Relaxed structures: P-3m1 MgCl2(0001) on F-43m ZnTe(110)

12 cells of MgCl2(0001) on 5 of ZnTe(110), with [1-210] along [1-11]; the film is strained by −0.8% and −2.8% in the plane and +2.6% along its normal. The learned potential PET-MAD placed the film on the substrate, for up to three pairs of terminations. DFT then relaxed up to 6 Å on each side of the interface, with the rest of the substrate held and the rest of the film rigid, and the same atoms of each slab alone.

The interface (96 Cl, 48 Mg, 45 Te and 45 Zn atoms), relaxed in r2SCAN+rVV10:
234
Lattice="-8.606 6.0853 0 -4.303 -12.1707 0 0 0 56" pbc="T T F"
Te -6.458 -7.771 7.213
Te -10.761 -1.686 7.213
Te -6.458 -1.685 7.213
Te -2.155 -1.686 7.213
Te -6.458 4.4 7.213
Zn -8.611 -6.551 7.941
Zn -4.308 -6.551 7.941
Zn -8.611 -0.466 7.941
Zn -4.308 -0.466 7.941
Zn -8.611 5.62 7.941
Zn -6.456 -9.112 9.474
Zn -10.759 -3.026 9.474
Zn -6.456 -3.026 9.474
Zn -2.153 -3.026 9.474
Zn -6.456 3.059 9.474
Te -4.306 -10.643 9.578
Te -8.609 -4.557 9.578
Te -4.306 -4.557 9.578
Te -8.609 1.528 9.578
Te -4.306 1.528 9.578
Te -6.454 -7.624 11.682
Zn -8.605 -6.096 11.725
Zn -4.302 -6.096 11.725
Te -10.757 -1.538 11.682
Te -6.454 -1.538 11.682
Te -2.151 -1.538 11.682
Zn -8.605 -0.011 11.725
Zn -4.302 -0.011 11.725
Te -6.454 4.547 11.682
Zn -8.605 6.075 11.725
Te -4.303 -10.649 13.848
Zn -6.454 -9.128 13.848
Te -8.606 -4.564 13.848
Te -4.303 -4.564 13.848
Zn -10.757 -3.043 13.848
Zn -6.454 -3.043 13.848
Zn -2.151 -3.043 13.848
Te -8.606 1.521 13.848
Te -4.303 1.521 13.848
Zn -6.455 3.043 13.848
Te -6.454 -7.607 15.999
Zn -8.606 -6.085 15.999
Zn -4.303 -6.085 15.999
Te -10.757 -1.521 15.999
Te -6.455 -1.521 15.999
Te -2.151 -1.521 15.999
Zn -8.606 0 15.999
Zn -4.303 0 15.999
Zn 0 0 15.999
Te -6.455 4.564 15.999
Te -4.303 -10.649 18.151
Zn -6.454 -9.128 18.151
Te -8.606 -4.564 18.151
Te -4.303 -4.564 18.151
Zn -10.757 -3.043 18.151
Zn -6.454 -3.043 18.151
Zn -2.151 -3.043 18.151
Te -8.606 1.521 18.151
Te -4.303 1.521 18.151
Zn -6.455 3.043 18.151
Te -6.452 -7.63 20.322
Zn -8.602 -6.103 20.275
Zn -4.304 -6.099 20.277
Te -10.757 -1.537 20.313
Te -6.451 -1.534 20.312
Te -2.15 -1.534 20.315
Zn -8.604 -0.011 20.277
Zn -4.3 -0.005 20.284
Te -6.453 4.546 20.32
Zn -8.603 6.077 20.283
Te -4.303 -10.641 22.432
Te -8.605 -4.553 22.412
Te -4.299 -4.551 22.416
Te -8.602 1.544 22.412
Te -4.299 1.531 22.434
Zn -6.452 -9.099 22.544
Zn -10.756 -3.019 22.518
Zn -6.454 -3.019 22.515
Zn -2.15 -3.013 22.523
Zn -6.448 3.073 22.536
Zn -8.606 -0.44 24.048
Zn -8.607 -6.521 24.071
Zn -4.292 -6.528 24.069
Zn -4.301 -0.458 24.078
Zn -8.605 5.633 24.082
Te -6.451 -7.734 24.782
Te -10.744 -1.673 24.761
Te -6.468 -1.674 24.758
Te -2.149 -1.688 24.781
Te -6.447 4.417 24.786
Cl -9.176 -7.044 28.233
Cl -5.956 -5.521 28.247
Cl -12.074 -5.014 28.22
Cl -2.746 -4.005 28.24
Cl -8.834 -3.492 28.212
Cl -8.482 0.05 28.207
Cl -5.24 1.571 28.229
Cl -8.136 3.606 28.226
Cl -6.319 -9.085 28.289
Cl -3.128 -7.545 28.275
Cl -5.577 -1.969 28.286
Cl -2.386 -0.43 28.283
Mg -8.361 -8.91 29.643
Mg -11.23 -6.88 29.606
Mg -7.999 -5.351 29.623
Mg -10.87 -3.332 29.618
Mg -1.551 -2.316 29.637
Mg -7.642 -1.809 29.616
Mg -10.514 0.222 29.632
Mg -7.287 1.741 29.603
Mg -5.486 -10.934 29.676
Mg -5.142 -7.385 29.675
Mg -4.767 -3.838 29.661
Mg -4.414 -0.277 29.677
Cl -7.179 -7.211 31.044
Cl -10.04 -5.193 31.008
Cl -6.82 -3.67 31.029
Cl -9.67 -1.646 31.013
Cl -0.339 -0.636 31.033
Cl -6.469 -0.111 31.026
Cl -9.314 1.901 31.017
Cl -6.101 3.428 31.01
Cl -4.283 -9.256 31.052
Cl -3.937 -5.695 31.052
Cl -3.569 -2.153 31.056
Cl -3.232 1.409 31.065
Cl -6.34 -9.093 34.145
Cl -3.112 -7.572 34.145
Cl -9.208 -7.065 34.145
Cl -5.981 -5.544 34.145
Cl -12.077 -5.037 34.145
Cl -2.754 -4.022 34.145
Cl -8.85 -3.515 34.145
Cl -5.622 -1.994 34.145
Cl -2.395 -0.473 34.145
Cl -8.491 0.035 34.145
Cl -5.264 1.556 34.145
Cl -8.133 3.584 34.145
Mg -5.506 -10.956 35.539
Mg -8.374 -8.927 35.539
Mg -5.147 -7.406 35.539
Mg -11.243 -6.899 35.539
Mg -8.016 -5.378 35.539
Mg -4.789 -3.856 35.539
Mg -10.884 -3.349 35.539
Mg -1.561 -2.335 35.539
Mg -7.657 -1.828 35.539
Mg -4.43 -0.306 35.539
Mg -10.526 0.201 35.539
Mg -7.299 1.722 35.539
Cl -4.314 -9.27 36.934
Cl -7.183 -7.241 36.934
Cl -3.955 -5.72 36.934
Cl -10.051 -5.213 36.934
Cl -6.824 -3.692 36.934
Cl -3.597 -2.17 36.934
Cl -9.693 -1.663 36.934
Cl -0.37 -0.649 36.934
Cl -6.466 -0.142 36.934
Cl -3.238 1.38 36.934
Cl -9.334 1.887 36.934
Cl -6.107 3.408 36.934
Cl -6.34 -9.093 40.143
Cl -3.112 -7.572 40.143
Cl -9.208 -7.065 40.143
Cl -5.981 -5.544 40.143
Cl -12.077 -5.037 40.143
Cl -2.754 -4.022 40.143
Cl -8.85 -3.515 40.143
Cl -5.622 -1.994 40.143
Cl -2.395 -0.473 40.143
Cl -8.491 0.035 40.143
Cl -5.264 1.556 40.143
Cl -8.133 3.584 40.143
Mg -5.506 -10.956 41.538
Mg -8.374 -8.927 41.538
Mg -5.147 -7.406 41.538
Mg -11.243 -6.899 41.538
Mg -8.016 -5.378 41.538
Mg -4.789 -3.856 41.538
Mg -10.884 -3.349 41.538
Mg -1.561 -2.335 41.538
Mg -7.657 -1.828 41.538
Mg -4.43 -0.306 41.538
Mg -10.526 0.201 41.538
Mg -7.299 1.722 41.538
Cl -4.314 -9.27 42.933
Cl -7.183 -7.241 42.933
Cl -3.955 -5.72 42.933
Cl -10.051 -5.213 42.933
Cl -6.824 -3.692 42.933
Cl -3.597 -2.17 42.933
Cl -9.693 -1.663 42.933
Cl -0.37 -0.649 42.933
Cl -6.466 -0.142 42.933
Cl -3.238 1.38 42.933
Cl -9.334 1.887 42.933
Cl -6.107 3.408 42.933
Cl -6.354 -9.122 46.045
Cl -3.127 -7.601 46.045
Cl -9.222 -7.094 46.045
Cl -5.995 -5.572 46.045
Cl -12.091 -5.065 46.045
Cl -2.768 -4.051 46.045
Cl -8.864 -3.544 46.045
Cl -5.637 -2.023 46.045
Cl -2.409 -0.501 46.045
Cl -8.505 0.006 46.045
Cl -5.278 1.527 46.045
Cl -8.147 3.556 46.045
Mg -5.521 -10.985 47.432
Mg -8.39 -8.957 47.432
Mg -5.163 -7.435 47.432
Mg -11.259 -6.928 47.432
Mg -8.031 -5.407 47.432
Mg -4.804 -3.886 47.432
Mg -10.9 -3.378 47.432
Mg -1.577 -2.364 47.432
Mg -7.673 -1.857 47.432
Mg -4.446 -0.336 47.432
Mg -10.542 0.171 47.432
Mg -7.314 1.693 47.432
Cl -4.327 -9.299 48.831
Cl -7.196 -7.27 48.831
Cl -3.969 -5.749 48.831
Cl -10.064 -5.242 48.831
Cl -6.837 -3.72 48.831
Cl -3.61 -2.199 48.831
Cl -9.706 -1.692 48.831
Cl -0.383 -0.678 48.831
Cl -6.479 -0.171 48.831
Cl -3.251 1.351 48.831
Cl -9.347 1.858 48.831
Cl -6.12 3.379 48.831

The strained slab of P-3m1 MgCl2(0001) alone (96 Cl and 48 Mg atoms), relaxed in r2SCAN+rVV10:
144
Lattice="-8.606 6.0853 0 -4.303 -12.1707 0 0 0 33.6" pbc="T T F"
Cl -6.322 -9.07 6.516
Cl -3.094 -7.548 6.516
Cl -9.191 -7.04 6.516
Cl -5.963 -5.52 6.516
Cl -12.059 -5.012 6.515
Cl -2.735 -3.998 6.518
Cl -8.832 -3.491 6.516
Cl -5.604 -1.97 6.516
Cl -2.377 -0.448 6.516
Cl -8.473 0.059 6.516
Cl -5.246 1.58 6.516
Cl -8.114 3.608 6.516
Mg -5.488 -10.931 7.916
Mg -8.357 -8.903 7.916
Mg -5.13 -7.382 7.916
Mg -11.225 -6.874 7.915
Mg -7.999 -5.353 7.917
Mg -4.771 -3.832 7.915
Mg -10.867 -3.324 7.915
Mg -1.543 -2.31 7.916
Mg -7.64 -1.803 7.915
Mg -4.413 -0.282 7.916
Mg -10.509 0.225 7.915
Mg -7.282 1.747 7.915
Cl -4.295 -9.247 9.305
Cl -7.164 -7.218 9.305
Cl -3.937 -5.697 9.304
Cl -10.033 -5.188 9.305
Cl -6.805 -3.668 9.305
Cl -3.578 -2.146 9.304
Cl -9.674 -1.638 9.305
Cl -0.35 -0.625 9.305
Cl -6.447 -0.118 9.304
Cl -3.219 1.404 9.305
Cl -9.315 1.911 9.305
Cl -6.088 3.432 9.304
Cl -6.337 -9.099 12.398
Cl -3.11 -7.578 12.398
Cl -9.206 -7.071 12.398
Cl -5.979 -5.549 12.398
Cl -12.075 -5.042 12.398
Cl -2.751 -4.028 12.398
Cl -8.847 -3.521 12.398
Cl -5.62 -2 12.398
Cl -2.393 -0.478 12.398
Cl -8.489 0.029 12.398
Cl -5.261 1.55 12.398
Cl -8.13 3.579 12.398
Mg -5.503 -10.962 13.793
Mg -8.372 -8.933 13.793
Mg -5.145 -7.412 13.793
Mg -11.241 -6.905 13.793
Mg -8.013 -5.383 13.793
Mg -4.786 -3.862 13.793
Mg -10.882 -3.355 13.793
Mg -1.559 -2.341 13.793
Mg -7.655 -1.834 13.793
Mg -4.428 -0.312 13.793
Mg -10.524 0.195 13.793
Mg -7.296 1.716 13.793
Cl -4.312 -9.276 15.187
Cl -7.18 -7.247 15.187
Cl -3.953 -5.726 15.187
Cl -10.049 -5.219 15.187
Cl -6.822 -3.697 15.187
Cl -3.595 -2.176 15.187
Cl -9.69 -1.669 15.187
Cl -0.367 -0.655 15.187
Cl -6.463 -0.148 15.187
Cl -3.236 1.374 15.187
Cl -9.332 1.881 15.187
Cl -6.105 3.402 15.187
Cl -6.337 -9.099 18.397
Cl -3.11 -7.578 18.397
Cl -9.206 -7.071 18.397
Cl -5.979 -5.549 18.397
Cl -12.075 -5.042 18.397
Cl -2.751 -4.028 18.397
Cl -8.847 -3.521 18.397
Cl -5.62 -2 18.397
Cl -2.393 -0.478 18.397
Cl -8.489 0.029 18.397
Cl -5.261 1.55 18.397
Cl -8.13 3.579 18.397
Mg -5.503 -10.962 19.791
Mg -8.372 -8.933 19.791
Mg -5.145 -7.412 19.791
Mg -11.241 -6.905 19.791
Mg -8.013 -5.383 19.791
Mg -4.786 -3.862 19.791
Mg -10.882 -3.355 19.791
Mg -1.559 -2.341 19.791
Mg -7.655 -1.834 19.791
Mg -4.428 -0.312 19.791
Mg -10.524 0.195 19.791
Mg -7.296 1.716 19.791
Cl -4.312 -9.276 21.186
Cl -7.18 -7.247 21.186
Cl -3.953 -5.726 21.186
Cl -10.049 -5.219 21.186
Cl -6.822 -3.697 21.186
Cl -3.595 -2.176 21.186
Cl -9.69 -1.669 21.186
Cl -0.367 -0.655 21.186
Cl -6.463 -0.148 21.186
Cl -3.236 1.374 21.186
Cl -9.332 1.881 21.186
Cl -6.105 3.402 21.186
Cl -6.351 -9.128 24.298
Cl -3.124 -7.607 24.298
Cl -9.22 -7.099 24.298
Cl -5.993 -5.578 24.298
Cl -12.089 -5.071 24.298
Cl -2.766 -4.057 24.298
Cl -8.861 -3.55 24.298
Cl -5.634 -2.028 24.298
Cl -2.407 -0.507 24.298
Cl -8.503 0 24.298
Cl -5.276 1.522 24.298
Cl -8.144 3.55 24.298
Mg -5.519 -10.991 25.685
Mg -8.388 -8.962 25.685
Mg -5.16 -7.441 25.685
Mg -11.256 -6.934 25.685
Mg -8.029 -5.413 25.685
Mg -4.802 -3.891 25.685
Mg -10.898 -3.384 25.685
Mg -1.575 -2.37 25.685
Mg -7.67 -1.863 25.685
Mg -4.443 -0.342 25.685
Mg -10.539 0.166 25.685
Mg -7.312 1.687 25.685
Cl -4.325 -9.304 27.085
Cl -7.193 -7.276 27.085
Cl -3.966 -5.755 27.085
Cl -10.062 -5.248 27.085
Cl -6.835 -3.726 27.085
Cl -3.608 -2.205 27.085
Cl -9.703 -1.698 27.085
Cl -0.38 -0.683 27.085
Cl -6.476 -0.176 27.085
Cl -3.249 1.345 27.085
Cl -9.345 1.852 27.085
Cl -6.118 3.373 27.085
